Relaxed crystal structures

LiHf2N3 (Cmcm), relaxed in r2SCANh:
{"group": "Cmcm", "cell": {"a": 11.269, "b": 6.585, "c": 4.338}, "sites": [["Li", "4c", 0, 0.1308, 0.25], ["Hf", "8g", 0.1594, 0.6764, 0.25], ["N", "4c", 0, 0.8101, 0.25], ["N", "8g", 0.1833, 0.3526, 0.25]]}
